Relaxed structures: amorphous SiO2/HfO2 with an oxide layer of 75% Sc and 25% Cs

Each slab has the added oxide between SiO2 below and HfO2 above. Learned potentials melted, quenched and relaxed it. DFT then relaxed only its middle, for up to 12 steps.

A slab (Cs2Hf24O106Sc6Si24), relaxed in r2SCAN:
162
Lattice="10.5 0 0 0 10.5 0 0 0 29" pbc="T T F"
O 7.792 6.409 5.2
O 9.318 0.576 5.314
O 5.131 6.697 5.308
O 0.735 9.336 5.338
O 4.4 3.028 5.39
O 6.5 4.325 5.353
O 9.634 3.344 5.484
O 7.236 1.981 5.639
O 1.735 3.892 5.575
O 2.828 7.731 5.597
O 10.344 5.91 5.691
Si 6.416 5.857 5.775
Si 8.843 1.992 5.974
Si 5.953 2.95 5.955
O 9.013 8.357 5.954
Si 9.833 9.723 6.05
Si 0.259 4.372 6.094
Si 9.035 6.769 6.155
Si 2.049 9.017 6.195
Si 3.193 3.701 6.303
O 2.794 10.474 6.303
Si 3.943 6.858 6.41
O 3.531 5.275 6.784
O 3.059 2.506 7.426
O 6.294 5.914 7.404
O 9.304 1.963 7.543
O 5.747 2.725 7.544
O 4.352 7.884 7.647
O 9.842 10.011 7.65
Si 2.815 0.906 7.655
O 0.318 4.396 7.722
O 8.743 6.346 7.728
O 1.593 8.544 7.678
O 1.346 0.961 8.346
Si 10.226 0.905 8.377
O 3.918 0.04 8.54
Si 7.461 5.685 8.506
O 7.516 4.09 8.823
Si 4.171 8.939 8.9
Si 6.065 3.329 9.005
Si 0.815 4.946 9.18
O 0.931 6.569 9.205
Si 1.378 8.101 9.22
O 4.937 4.433 9.373
O 2.31 4.394 9.545
O 2.88 8.447 9.791
O 5.519 8.925 9.777
O 9.787 0.85 9.943
O 7.259 6.425 9.911
O 6.178 2.156 10.11
O 0.312 8.956 10.118
O 10.222 4.346 10.18
O 8.127 9.308 10.279
Si 3.669 4.727 10.374
Si 9.589 9.84 10.761
Si 6.637 9.138 10.924
Sc 9.76 2.721 11.107
O 3.6 6.067 11.244
Si 7.213 6.34 11.532
Si 6.627 1.629 11.597
O 3.955 3.644 11.586
O 6.272 0.027 11.725
O 8.157 1.947 11.867
O 6.611 7.829 11.915
O 6.383 5.009 11.981
O 0.855 2.111 12.112
O 8.717 6.262 12.133
O 9.655 10.076 12.316
O 0.989 6.192 12.398
Si 5.239 3.98 12.603
Cs 2.536 9.14 12.637
O 5.829 2.452 12.764
Si 10.054 5.815 12.938
O 9.947 4.112 13.088
Sc 2.835 5.49 13.104
Si 0.69 2.955 13.442
O 4.583 4.561 13.913
O 1.821 3.886 14.064
Sc 9.661 0.196 14.273
O 9.916 6.265 14.527
O 3.011 6.818 14.572
O 0.471 9.438 14.594
O 10.451 2.158 14.662
Cs 4.04 1.887 15.235
Sc 10.184 4.346 15.43
Sc 10.085 8.074 15.665
O 8.655 9.616 15.828
O 8.543 4.331 16.288
Hf 2.577 6.67 16.404
O 1.117 5.177 16.593
O 1.347 8.121 16.689
O 9.585 7.86 17.745
O 6.526 0.165 17.819
O 3.647 7.861 17.83
O 3.287 0.033 17.939
O 10.261 0.084 17.916
O 3.36 5.355 17.895
Hf 8.355 9.556 17.865
O 3.245 2.862 18.02
O 6.54 2.853 18.015
O 10.265 3.103 18.054
O 6.569 5.36 18.076
O 6.68 8.173 18.052
Hf 8.214 4.07 18.168
Sc 1.494 9.566 18.206
Hf 1.573 4.078 18.305
Hf 4.995 9.43 18.397
Hf 4.968 4.185 18.518
O 1.329 5.73 19.413
O 8.687 5.651 19.38
O 8.419 0.384 19.527
Hf 3.196 1.451 19.543
Hf 6.698 1.465 19.512
Hf 10.189 1.509 19.454
Hf 3.249 6.796 19.544
Hf 6.785 6.816 19.496
Hf 10.135 7.039 19.509
O 1.453 0.464 19.746
O 1.472 8.207 19.835
O 4.96 0.35 19.857
O 8.395 2.863 19.935
O 4.912 5.642 19.912
O 1.507 2.945 20.007
O 4.928 2.888 20.034
O 4.924 8.165 20.009
O 8.441 8.162 20.025
O 3.192 1.762 21.649
O 10.195 1.761 21.649
O 3.196 7.013 21.641
O 6.697 7.013 21.643
O 10.195 7.012 21.641
O 6.693 1.762 21.651
O 3.192 4.288 21.836
O 6.694 4.289 21.839
O 10.195 4.288 21.839
O 3.2 9.541 21.838
O 6.698 9.542 21.835
O 10.195 9.54 21.839
Hf 1.443 3.171 22.131
Hf 4.942 3.173 22.129
Hf 8.443 3.173 22.13
Hf 1.447 8.425 22.122
Hf 4.948 8.425 22.122
Hf 8.445 8.424 22.125
Hf 3.197 0.508 23.232
Hf 6.697 0.509 23.233
Hf 10.195 0.508 23.233
Hf 3.194 5.761 23.225
Hf 6.695 5.761 23.227
Hf 10.196 5.76 23.227
O 1.443 1.801 23.607
O 4.94 1.805 23.605
O 8.447 1.803 23.605
O 1.444 7.053 23.594
O 4.945 7.056 23.596
O 8.448 7.054 23.599
O 1.445 4.611 23.656
O 4.943 4.615 23.651
O 8.444 4.613 23.654
O 1.448 9.859 23.652
O 4.95 9.861 23.654
O 8.443 9.86 23.657

A slab (Cs2Hf24O106Sc6Si24), relaxed in r2SCAN:
162
Lattice="10.5 0 0 0 10.5 0 0 0 29" pbc="T T F"
O 3.676 7.601 5.138
O 3.082 10.198 5.272
O 2.122 2.226 5.435
O 2.661 4.949 5.429
O 5.307 5.463 5.354
O 0.123 4.007 5.63
O 5.762 9.239 5.645
Si 3.829 6.07 5.736
Si 4.127 9.036 5.817
O 0.396 0.261 5.863
O 7.866 4.524 5.887
O 7.292 7.121 5.879
O 8.358 9.813 5.942
Si 1.979 0.696 6.011
O 8.884 2.026 5.988
Si 1.704 3.715 5.992
Si 6.698 5.622 6.234
Si 9.169 3.607 6.312
Si 7.172 8.71 6.311
Si 9.377 0.523 6.441
O 3.804 6.419 7.318
O 4.008 9.13 7.434
O 2.336 0.606 7.606
O 1.901 3.538 7.594
O 6.119 5.39 7.786
O 9.402 3.874 7.898
O 7.287 8.563 7.945
O 9.405 0.626 8.067
O 8.967 6.445 8.181
Si 3.455 10.267 8.43
Si 4.685 5.792 8.509
Si 9.754 5.168 8.802
O 0.86 5.498 8.855
Si 8.414 7.812 8.856
O 4.608 0.813 8.952
Si 2.009 4.355 8.965
O 9.676 8.797 9.051
O 3.58 4.753 9.155
Si 9.621 10.355 9.457
O 5.091 6.794 9.704
O 2.869 9.454 9.693
O 1.455 3.474 10.205
O 0.428 0.227 10.309
O 9.308 4.817 10.26
O 8.375 0.21 10.415
O 8.006 7.397 10.404
Si 4.807 1.275 10.518
O 6.326 1.663 10.746
O 4.049 2.642 10.955
Si 4.882 6.774 11.318
Si 3.26 9.354 11.261
Si 7.717 1.288 11.405
O 4.402 0.01 11.476
O 8.508 2.69 11.536
Si 8.965 4.219 11.682
O 4.58 5.242 11.714
O 3.725 7.862 11.665
Si 1.244 3.333 11.79
Si 0.783 0.267 11.9
Si 7.772 6.957 11.985
Si 4.101 3.765 12.148
O 1.198 1.792 12.152
O 7.92 5.296 12.245
O 6.168 7.231 12.163
O 1.986 9.727 12.167
O 2.502 4.003 12.539
O 10.423 4.074 12.472
O 7.593 0.664 12.893
O 10.066 10.379 12.86
O 8.578 7.64 13.167
O 4.719 3.275 13.525
Si 8.921 0.465 13.848
O 9.337 1.888 14.54
O 2.051 1.579 14.742
Sc 2.991 3.244 14.728
Sc 10.335 3.812 14.966
Cs 5.361 0.451 15.114
O 1.618 4.714 15.144
O 9.196 5.337 15.101
Sc 9.162 7.271 15.13
O 8.607 10.063 15.147
Cs 6.077 5.387 15.393
O 0.397 7.664 16.017
O 3.519 7.33 16.316
Sc 1.867 6.314 16.418
O 3.578 2.785 16.497
Hf 9.1 1.107 16.57
Sc 1.977 1.211 16.648
O 7.301 2.057 16.738
O 0.172 2.641 16.658
O 8.519 7.64 17.093
O 0.331 10.483 17.15
Hf 10.387 8.531 17.81
O 2.794 10.171 17.854
O 5.575 7.154 18.041
Hf 3.787 8.312 18.019
O 5.572 4.462 18.147
O 1.821 4.885 18.093
O 5.555 9.665 18.102
O 8.62 9.922 18.101
O 1.789 7.634 18.233
O 8.878 4.372 18.288
Sc 3.729 3.417 18.362
Hf 7.14 8.38 18.438
O 9.07 1.973 18.454
Hf 7.079 3.005 18.526
O 2.087 2.125 18.633
Hf 0.228 3.164 18.7
O 5.073 2.026 18.848
O 10.269 6.993 19.336
Hf 1.865 0.346 19.668
Hf 5.431 5.795 19.66
Hf 1.841 6.084 19.695
O 3.694 7.037 19.702
Hf 5.525 0.364 19.751
Hf 8.991 0.509 19.818
Hf 8.871 5.65 19.786
O 7.298 6.911 19.812
O 7.225 1.57 19.976
O 0.247 9.613 19.954
O 0.231 1.662 20.138
O 7.116 4.386 20.248
O 3.671 4.535 20.161
O 0.239 4.552 20.237
O 7.202 9.564 20.212
O 3.681 9.95 20.244
O 1.94 0.351 21.866
O 5.44 0.354 21.86
O 8.931 0.353 21.863
O 1.942 5.603 21.87
O 5.444 5.605 21.872
O 8.934 5.604 21.874
O 1.945 3.074 22.059
O 5.441 3.077 22.064
O 8.94 3.077 22.062
O 1.943 8.324 22.062
O 5.446 8.323 22.065
O 8.942 8.323 22.062
Hf 0.192 9.438 22.347
Hf 3.695 9.437 22.346
Hf 7.193 9.439 22.346
Hf 0.193 4.19 22.351
Hf 3.693 4.19 22.353
Hf 7.191 4.193 22.356
Hf 1.942 1.601 23.449
Hf 5.441 1.599 23.449
Hf 8.939 1.603 23.448
Hf 1.944 6.853 23.454
Hf 5.445 6.852 23.459
Hf 8.942 6.854 23.458
O 0.185 0.306 23.819
O 3.695 0.303 23.819
O 7.188 0.306 23.82
O 0.194 5.556 23.826
O 3.693 5.556 23.828
O 7.19 5.556 23.836
O 0.193 2.747 23.871
O 3.69 2.746 23.878
O 7.191 2.748 23.878
O 0.193 7.999 23.876
O 3.694 7.998 23.876
O 7.196 8.001 23.88

A slab (Cs2Hf24O106Sc6Si24), relaxed in r2SCAN:
162
Lattice="10.5 0 0 0 10.5 0 0 0 29" pbc="T T F"
O 2.317 4.683 5.106
O 4.77 3.497 5.299
O 10.159 4.002 5.268
O 4.715 6.122 5.376
O 7.372 3.883 5.658
Si 3.841 4.795 5.698
O 1.594 2.268 5.879
Si 1.159 3.825 5.894
O 6.919 7.622 5.91
O 6.469 1.469 6.131
Si 6.066 3.047 6.182
Si 8.874 3.632 6.22
O 2.811 0.039 6.252
O 8.157 9.908 6.253
Si 5.41 7.195 6.386
O 8.982 2.022 6.513
O 4.389 8.449 6.454
O 9.612 7.793 6.666
Si 7.846 0.887 6.809
Si 8.081 8.376 6.794
Si 2.26 1.358 7.028
Si 3.17 9.232 7.145
O 3.602 4.779 7.297
O 1.856 8.238 7.312
O 1.033 4.197 7.481
O 8.996 4.578 7.542
O 3.384 2.216 7.84
O 5.712 3.369 7.754
Si 0.318 7.854 7.787
O 5.585 6.609 7.901
O 1.217 0.791 8.131
Si 4.162 3.597 8.239
O 7.768 0.681 8.394
Si 10.361 4.846 8.395
O 7.567 8.204 8.353
O 3.718 9.927 8.521
O 0.245 6.421 8.561
O 10.392 9.069 8.764
Si 6.72 6.957 9.042
Si 0.491 10.498 9.325
O 7.654 5.698 9.49
Si 8.206 1.344 9.812
O 4.036 3.695 9.81
O 10.029 4.421 9.901
O 9.792 0.882 10.002
O 7.999 2.952 10.001
Si 3.359 9.905 10.119
O 5.885 7.47 10.346
Si 8.417 4.507 10.385
O 1.761 10.271 10.362
O 4.48 0.352 10.782
O 7.208 0.665 10.874
O 3.598 5.976 10.86
O 3.495 8.481 10.869
Si 4.33 4.543 11.144
Si 4.516 7.274 11.235
O 5.848 4.799 11.481
Si 5.827 0.522 11.678
O 8.477 5 11.903
Cs 0.456 7.02 11.863
O 8.847 8.976 12.053
O 3.602 3.767 12.393
O 5.56 1.898 12.472
O 6.095 9.74 12.674
Sc 6.897 5.887 12.833
O 4.914 7.111 12.789
Si 7.718 9.147 13.106
Si 4.24 2.502 13.215
Cs 0.151 1.088 13.266
O 3.203 1.373 13.659
O 7.186 7.772 13.824
O 7.996 10.251 14.28
O 6.444 4.978 14.454
Sc 5.275 8.415 14.473
O 4.786 3.042 14.643
Sc 4.226 5.164 14.925
O 3.766 7.169 15.218
O 2.436 4.501 15.34
O 3.65 9.632 15.319
Sc 3.888 1.156 15.582
Sc 6.566 3.473 15.793
O 8.208 2.128 16.04
O 0.655 2.593 15.982
Hf 7.49 0.182 16.129
Si 2.958 8.339 16.082
O 1.351 8.469 16.053
O 6.084 9.137 16.258
O 5.775 1.515 16.383
Si 1.96 3.424 16.428
O 5.087 4.79 16.643
O 3.076 2.331 16.87
O 9.265 10.285 17.003
Sc 9.82 1.968 17.252
O 3.592 8.175 17.601
Hf 0.132 8.856 17.703
O 1.66 4.212 17.877
O 9.231 7 17.884
O 6.85 3.575 18.041
O 9.494 3.884 18.01
O 1.243 10.437 18.131
O 6.883 0.104 18.242
O 6.32 7.097 18.345
O 1.246 7.184 18.294
Hf 5.623 1.847 18.443
Hf 5.425 8.986 18.374
O 4.26 0.386 18.483
Hf 5.486 5.2 18.53
Hf 0.049 5.543 18.512
O 4.496 3.304 19.194
O 9.213 1.751 19.322
O 3.816 5.672 19.444
O 9.31 8.936 19.49
Hf 2.566 0.059 19.598
Hf 8.228 3.624 19.617
Hf 8.038 7.185 19.566
Hf 2.731 7.362 19.631
Hf 2.643 3.785 19.66
Hf 8.231 0.068 19.76
O 4.056 8.851 19.913
O 9.228 5.473 20
O 1.869 1.949 20.077
O 6.771 1.901 20.148
O 6.787 5.27 20.114
O 6.79 8.91 20.116
O 1.396 5.375 20.163
O 1.488 8.931 20.217
O 2.701 0.16 21.785
O 7.953 0.154 21.793
O 2.699 3.662 21.79
O 7.95 3.659 21.793
O 2.695 7.169 21.787
O 7.947 7.158 21.792
O 0.176 0.161 21.98
O 5.427 0.16 21.986
O 0.174 3.662 21.981
O 5.427 3.661 21.987
O 0.171 7.163 21.981
O 5.422 7.161 21.984
Hf 1.292 1.911 22.27
Hf 6.542 1.91 22.279
Hf 1.288 5.414 22.272
Hf 6.539 5.412 22.277
Hf 1.291 8.912 22.269
Hf 6.54 8.91 22.277
Hf 3.954 0.159 23.371
Hf 9.209 0.158 23.373
Hf 3.955 3.66 23.374
Hf 9.207 3.659 23.374
Hf 3.952 7.162 23.372
Hf 9.204 7.16 23.373
O 2.663 1.913 23.742
O 7.916 1.912 23.748
O 2.659 5.416 23.743
O 7.913 5.412 23.747
O 2.662 8.917 23.743
O 7.913 8.909 23.75
O 5.103 1.91 23.799
O 10.356 1.909 23.794
O 5.1 5.411 23.8
O 10.353 5.411 23.796
O 5.102 8.908 23.799
O 10.355 8.911 23.796

A slab (Cs2Hf24O106Sc6Si24), relaxed in r2SCAN:
162
Lattice="10.5 0 0 0 10.5 0 0 0 29" pbc="T T F"
O 1.498 8.148 5.151
O 4.139 8.991 5.28
O 9.318 9.075 5.253
O 6.758 9.815 5.52
O 3.448 6.298 5.571
Si 2.994 7.885 5.754
Si 0.307 8.926 5.942
O 0.81 10.486 6.045
Si 5.265 9.789 6.206
Si 8.231 9.89 6.179
O 5.073 0.924 6.381
O 8.931 0.849 6.57
O 4.364 3.748 6.611
O 0.397 2.699 6.823
Si 3.603 5.219 6.831
Si 0.012 1.104 6.933
Si 4.455 2.186 7.218
O 2.082 4.79 7.262
O 2.952 1.601 7.416
O 2.825 8.132 7.361
O 10.45 8.149 7.36
O 5.263 8.869 7.584
O 8.076 9.159 7.612
Si 1.056 3.74 7.931
O 4.382 6.175 7.939
O 8.307 6.559 8.031
Si 4.171 7.804 8.22
Si 9.045 8.014 8.19
O 0.596 0.721 8.431
O 5.297 2.321 8.617
Si 2.056 1.378 8.749
O 6.665 4.502 8.732
O 10.365 4.466 8.738
O 1.79 2.928 9.149
Si 7.518 5.811 9.29
Si 6.46 3.001 9.503
O 3.725 8.191 9.733
O 9.367 8.255 9.74
O 3.013 0.693 9.822
O 7.507 1.746 9.827
O 6.719 6.993 10.086
Si 10.103 4.777 10.313
O 1.26 9.197 10.252
O 8.544 5.158 10.383
Si 10.178 9.244 10.711
O 0.459 6.094 10.76
O 6.848 9.649 10.762
O 9.337 0.096 10.879
Si 2.703 8.711 10.861
Si 7.719 0.55 11.001
O 5.955 3.403 10.965
O 10.493 3.59 11.321
Si 2.914 0.915 11.421
Si 6.652 8.093 11.361
O 1.428 1.39 11.791
O 3.868 4.599 11.815
O 2.334 7.444 11.896
O 3.172 9.879 11.914
O 4.043 1.869 12.002
O 5.151 7.84 11.955
Si 4.795 3.315 12.056
Si 0.724 6.998 12.051
O 10.359 8.413 12.142
O 7.405 1.119 12.461
Si 0.579 2.623 12.477
O 7.721 7.88 12.548
Sc 4.113 6.306 12.64
O 9.984 2.028 13.431
O 1.746 3.338 13.386
O 5.475 3.306 13.529
O 0.465 6.352 13.455
O 5.604 5.889 13.887
O 7.925 4.295 13.967
Sc 8.961 8.239 14.092
Si 6.355 4.477 14.223
Cs 5.349 10.037 14.163
Sc 8.263 1.45 14.267
O 3.004 5.38 14.592
O 8.582 10.028 14.591
Si 2.061 4.026 14.804
Cs 1.35 0.399 15.052
Hf 1.325 6.727 15.305
O 0.268 8.385 15.32
O 0.706 4.717 15.414
Sc 9.108 4.677 15.494
O 6.743 1.841 15.75
O 6.132 4.521 15.842
O 3.08 7.641 15.848
O 2.681 2.997 15.897
Sc 4.796 6.197 15.897
O 9.106 6.659 15.862
O 6.167 7.659 15.99
O 9.442 2.698 16.083
Hf 6.388 2.95 17.221
Sc 9.845 7.961 17.233
O 1.191 6.636 17.367
O 8.125 4.381 17.583
O 4.391 4.471 17.576
O 1.105 9.224 17.73
O 8.118 9.171 17.728
O 4.435 9.526 17.66
Hf 6.193 8.35 17.772
Hf 2.959 3.054 17.907
O 4.575 6.977 17.871
Hf 2.783 8.021 17.888
Hf 9.593 2.89 17.986
O 1.007 3.821 18.016
O 4.826 1.934 18.134
O 7.721 1.891 18.478
O 10.084 1.093 18.643
O 2.505 1.285 18.838
O 9.695 6.616 18.924
O 6.65 6.893 19.122
Hf 8.227 0.063 19.183
Hf 4.383 0.28 19.189
Hf 0.94 5.508 19.165
Hf 4.565 5.521 19.287
Hf 8.028 5.483 19.3
Hf 1.041 10.416 19.288
O 2.659 6.645 19.418
O 6.269 9.847 19.586
O 2.948 4.136 19.72
O 6.255 4.313 19.715
O 2.864 9.378 19.732
O 9.715 4.165 19.778
O 9.807 9.41 19.837
O 1.055 0.139 21.39
O 4.54 0.132 21.385
O 8.06 0.134 21.39
O 1.056 5.388 21.385
O 4.556 5.384 21.388
O 8.038 5.387 21.39
O 1.05 2.865 21.587
O 4.549 2.855 21.571
O 8.045 2.861 21.577
O 1.055 8.111 21.577
O 4.553 8.107 21.579
O 8.056 8.111 21.587
Hf 2.803 3.978 21.869
Hf 6.295 3.981 21.872
Hf 9.797 3.976 21.87
Hf 2.804 9.229 21.87
Hf 6.303 9.222 21.869
Hf 9.807 9.23 21.876
Hf 1.051 1.392 22.974
Hf 4.547 1.391 22.966
Hf 8.048 1.394 22.968
Hf 1.055 6.644 22.968
Hf 4.552 6.641 22.972
Hf 8.051 6.64 22.974
O 2.799 0.1 23.346
O 6.297 0.1 23.332
O 9.805 0.102 23.348
O 2.804 5.351 23.34
O 9.8 5.351 23.336
O 2.804 2.543 23.397
O 6.295 2.541 23.397
O 9.793 2.542 23.396
O 6.297 5.349 23.351
O 2.802 7.793 23.398
O 6.302 7.791 23.399
O 9.807 7.791 23.399

A slab (Cs2Hf24O106Sc6Si24), relaxed in r2SCAN:
162
Lattice="10.5 0 0 0 10.5 0 0 0 29" pbc="T T F"
O 9.98 6.447 5.131
O 8.835 9.25 5.152
O 1.002 4.284 5.477
O 8.344 1.584 5.558
Si 9.176 7.733 5.769
O 4.013 0.08 5.933
O 3.7 4.014 5.894
O 8.813 4.104 5.872
O 5.351 8.254 5.925
O 2.123 1.965 5.998
Si 10.143 5.045 5.971
O 7.734 7.048 5.962
Si 8.335 0.041 6.08
O 6.27 3.27 6.143
Si 2.203 3.553 6.303
Si 7.845 2.907 6.394
O 1.362 9.98 6.356
O 6.756 10.362 6.42
O 5.545 5.747 6.513
Si 5.262 9.753 6.549
Si 2.582 0.539 6.585
Si 6.294 7.138 6.642
Si 5.084 4.227 6.711
O 10.095 8.07 7.066
O 9.394 0.018 7.336
Si 0.196 9.522 7.421
O 10.331 5.324 7.574
O 1.98 3.914 7.891
O 7.871 2.614 8.009
O 4.989 9.603 8.136
O 2.798 0.661 8.184
O 6.611 7.559 8.19
O 4.756 4.007 8.28
Si 0.583 4.335 8.62
O 10.26 2.956 8.793
O 0.914 9.46 8.87
Si 6.192 8.881 9.018
Si 8.758 2.699 9.293
Si 2.269 10.201 9.399
O 7.551 9.694 9.464
O 8.026 3.924 10.05
O 3.076 8.878 9.954
O 0.607 4.973 10.116
O 8.826 1.387 10.244
Cs 3.59 4.298 10.498
O 5.601 8.608 10.5
Si 7.816 0.226 10.685
O 2.253 0.707 10.706
O 9.507 6.894 11.035
O 6.398 0.839 11.108
Si 4.126 8.613 11.143
Si 10.291 5.546 11.42
Si 7.544 4.312 11.519
O 6.538 5.612 11.472
O 4.171 7.154 11.878
O 8.485 9.991 12.036
Si 3.102 0.772 12.097
O 4.302 1.871 12.14
O 9.046 4.598 12.172
O 6.689 3.162 12.258
O 3.816 9.783 12.254
Si 5.928 1.725 12.393
Sc 8.553 7.807 12.405
Si 5.509 6.41 12.496
O 0.775 5.601 12.675
O 6.531 7.476 13.192
O 2.126 1.116 13.331
O 10.233 8.881 13.506
Si 9.306 10.21 13.524
O 10.035 1.129 13.607
O 5.006 5.391 13.633
O 6.271 1.015 13.756
O 8.919 6.685 13.962
Sc 10.226 4.996 14.24
Si 0.917 1.722 14.291
O 0.825 3.308 14.412
O 8.354 9.805 14.779
Sc 7.039 6.228 14.851
O 8.024 4.418 14.974
Cs 2.973 8.989 14.975
Sc 4.226 4.75 15.404
Sc 9.652 7.936 15.411
Sc 6.726 0.39 15.576
O 0.631 6.444 15.6
O 5.606 3.443 15.746
O 1.173 1.054 15.752
Si 7.209 3.527 16.071
O 5.27 6.287 16.066
O 7.843 2.017 16.203
O 8.051 7.122 16.236
O 4.879 0.386 16.334
O 3.011 5.287 17.091
O 7.267 4.461 17.457
Hf 1.237 6.357 17.544
O 7.294 10.066 17.492
Hf 1.208 1.511 17.696
O 3.01 2.633 17.664
O 10.111 7.847 17.679
O 9.993 2.624 17.805
O 9.994 5.276 17.754
O 2.921 7.77 17.778
Hf 4.528 1.22 18.031
Hf 4.617 6.583 17.953
Hf 8.334 6.422 18.114
O 10.284 0.123 18.167
Hf 8.4 1.212 18.208
O 6.464 7.382 18.195
O 6.424 2.022 18.299
O 2.59 0.169 18.383
O 4.843 4.952 19.082
Hf 6.665 9.128 19.238
Hf 6.562 3.741 19.342
Hf 3.017 3.865 19.288
Hf 10.041 3.964 19.329
O 1.423 5.154 19.286
O 4.924 10.163 19.264
Hf 3.103 9.021 19.392
Hf 9.96 9.058 19.355
O 1.293 2.574 19.727
O 8.223 5.051 19.662
O 8.401 7.766 19.743
O 8.373 2.551 19.808
O 4.624 7.707 19.814
O 1.259 8.163 19.825
O 8.281 10.315 19.753
O 4.605 2.565 19.854
O 3.017 3.73 21.461
O 6.522 3.734 21.463
O 10.019 3.731 21.457
O 3.032 8.984 21.468
O 6.528 8.985 21.473
O 10.023 8.98 21.47
O 3.023 1.208 21.658
O 6.524 1.211 21.664
O 10.024 1.206 21.652
O 3.023 6.46 21.655
O 6.523 6.461 21.663
O 10.024 6.46 21.656
Hf 1.272 2.325 21.942
Hf 4.772 2.326 21.949
Hf 8.275 2.326 21.945
Hf 1.274 7.576 21.951
Hf 4.775 7.577 21.955
Hf 8.275 7.579 21.956
Hf 3.02 4.99 23.042
Hf 6.522 4.991 23.047
Hf 10.021 4.989 23.04
Hf 3.025 10.242 23.05
Hf 10.025 10.244 23.048
Hf 6.525 10.243 23.054
O 1.27 3.7 23.411
O 4.771 3.7 23.416
O 8.272 3.702 23.414
O 1.277 8.951 23.419
O 4.775 8.953 23.424
O 8.275 8.952 23.427
O 1.272 0.893 23.473
O 4.772 0.893 23.478
O 8.278 0.894 23.475
O 1.272 6.14 23.471
O 4.769 6.139 23.478
O 8.274 6.141 23.476

A slab (Cs2Hf24O106Sc6Si24), relaxed in r2SCAN:
162
Lattice="10.5 0 0 0 10.5 0 0 0 29" pbc="T T F"
O 6.786 10.088 5.238
O 9.535 0.22 5.444
O 4.285 0.281 5.432
O 1.712 0.873 5.367
O 4.627 8.132 5.498
O 4.343 5.45 5.745
O 7.779 2.079 5.798
O 3.583 2.873 5.79
O 2.183 6.984 5.813
Si 5.308 9.598 5.849
Si 8.001 0.454 5.976
Si 3.167 1.306 5.999
O 9.868 6.897 6.123
Si 0.483 0.132 6.178
Si 3.774 6.914 6.209
O 8.024 4.979 6.389
O 0.832 9.074 6.452
Si 4.42 4.039 6.573
Si 0.841 7.464 6.601
Si 7.532 3.424 6.721
O 5.934 3.531 6.78
Si 8.569 6.41 7.012
O 7.524 7.674 7.254
O 5.565 9.463 7.446
O 7.997 10.326 7.505
O 0.487 0.898 7.625
O 3.092 1.121 7.604
O 3.866 6.94 7.854
Si 7.041 9.083 8.008
O 8.294 2.97 8.073
O 3.903 4.361 8.087
O 1.005 6.893 8.125
O 9.058 6.115 8.522
Si 1.804 0.98 8.57
Si 3.947 5.738 8.96
Si 10.41 6.628 9.282
O 2.052 9.849 9.253
O 6.957 8.712 9.548
Si 7.915 2.995 9.675
O 1.648 2.015 9.773
O 4.431 9.128 9.794
O 6.316 3.192 9.95
O 5.259 5.583 9.888
O 2.993 6.84 9.969
O 10.184 8.046 10.043
Si 2.925 8.6 10.027
O 8.563 4.348 10.273
O 0.392 5.531 10.363
O 8.37 1.738 10.61
Si 5.809 9.214 10.601
O 6.219 0.277 10.906
Si 5.704 4.381 10.868
O 8.569 9.694 11.306
Si 1.538 1.978 11.408
O 8.336 6.937 11.418
Si 9.32 8.273 11.408
Si 7.707 0.533 11.509
Si 8.287 5.322 11.536
O 2.646 8.781 11.637
O 4.411 3.894 11.68
O 1.026 3.443 11.858
Si 0.493 4.965 11.883
O 0.605 0.837 12.004
O 3.041 1.746 12.014
O 6.773 4.932 11.981
O 5.724 8.448 11.991
O 9.475 4.917 12.571
O 10.189 8.356 12.747
Si 4.085 2.709 12.77
O 1.404 5.861 12.807
Sc 1.24 9.639 12.771
O 7.588 0.76 13.138
Sc 4.17 8.823 13.196
O 5.383 1.964 13.317
Sc 2.965 5.489 13.83
O 3.492 3.548 14.002
O 2.685 9.963 14.03
O 4.112 7.08 14.113
Si 6.305 0.93 14.203
Cs 7.556 7.467 14.42
O 5.377 10.097 14.456
Cs 9.734 2.545 14.826
O 6.802 1.537 15.599
O 2.665 5.267 15.794
Sc 3.595 10.396 15.854
O 2.835 1.743 16.088
Sc 3.935 3.557 16.08
O 5.456 5.211 16.068
Sc 3.99 6.858 16.18
O 2.843 8.572 16.237
O 5.422 3.144 17.525
O 5.524 10.323 17.542
O 0.391 3.425 17.564
O 7.99 3.467 17.577
O 0.4 6.89 17.617
O 7.946 6.904 17.642
O 5.428 7.304 17.569
O 0.468 10.439 17.562
Hf 6.685 5.118 17.685
O 8.092 10.331 17.704
Hf 6.811 1.591 17.8
O 2.909 3.556 17.845
O 2.898 6.761 17.924
O 2.9 10.446 17.882
Hf 1.658 1.682 17.959
Hf 1.637 8.645 17.961
Hf 1.541 5.167 18.065
Hf 6.82 8.71 18.156
Hf 9.408 3.423 19.14
O 5.378 5.169 19.21
Hf 9.438 6.876 19.153
Hf 9.555 10.437 19.154
Hf 4.287 3.367 19.303
Hf 4.277 6.949 19.338
Hf 4.305 10.425 19.294
O 5.456 1.605 19.44
O 0.128 1.686 19.39
O 0.084 8.661 19.382
O 8.1 1.688 19.538
O 0.097 5.146 19.46
O 8.089 5.147 19.616
O 5.445 8.713 19.645
O 2.879 1.718 19.669
O 2.866 8.631 19.663
O 8.108 8.612 19.693
O 2.855 5.136 19.762
O 4.005 3.411 21.354
O 9.256 3.407 21.35
O 4.006 6.91 21.353
O 9.255 6.906 21.351
O 4.005 10.408 21.353
O 9.255 10.406 21.351
O 1.477 3.407 21.549
O 6.728 3.407 21.548
O 1.478 6.909 21.548
O 6.726 6.907 21.546
O 1.477 10.409 21.549
O 6.726 10.407 21.546
Hf 2.59 1.659 21.837
Hf 7.84 1.657 21.833
Hf 2.59 5.16 21.837
Hf 7.841 5.157 21.833
Hf 2.591 8.659 21.836
Hf 7.84 8.658 21.834
Hf 0.003 3.407 22.937
Hf 5.255 3.407 22.938
Hf 0.002 6.906 22.936
Hf 5.254 6.906 22.937
Hf 0.004 10.406 22.938
Hf 5.254 10.406 22.938
O 3.956 1.66 23.311
O 9.206 1.66 23.308
O 3.956 5.164 23.313
O 9.206 5.159 23.309
O 3.957 8.66 23.312
O 9.206 8.658 23.309
O 1.148 1.657 23.361
O 6.398 1.657 23.359
O 1.147 5.157 23.359
O 6.398 5.156 23.359
O 1.148 8.658 23.361
O 6.399 8.656 23.357
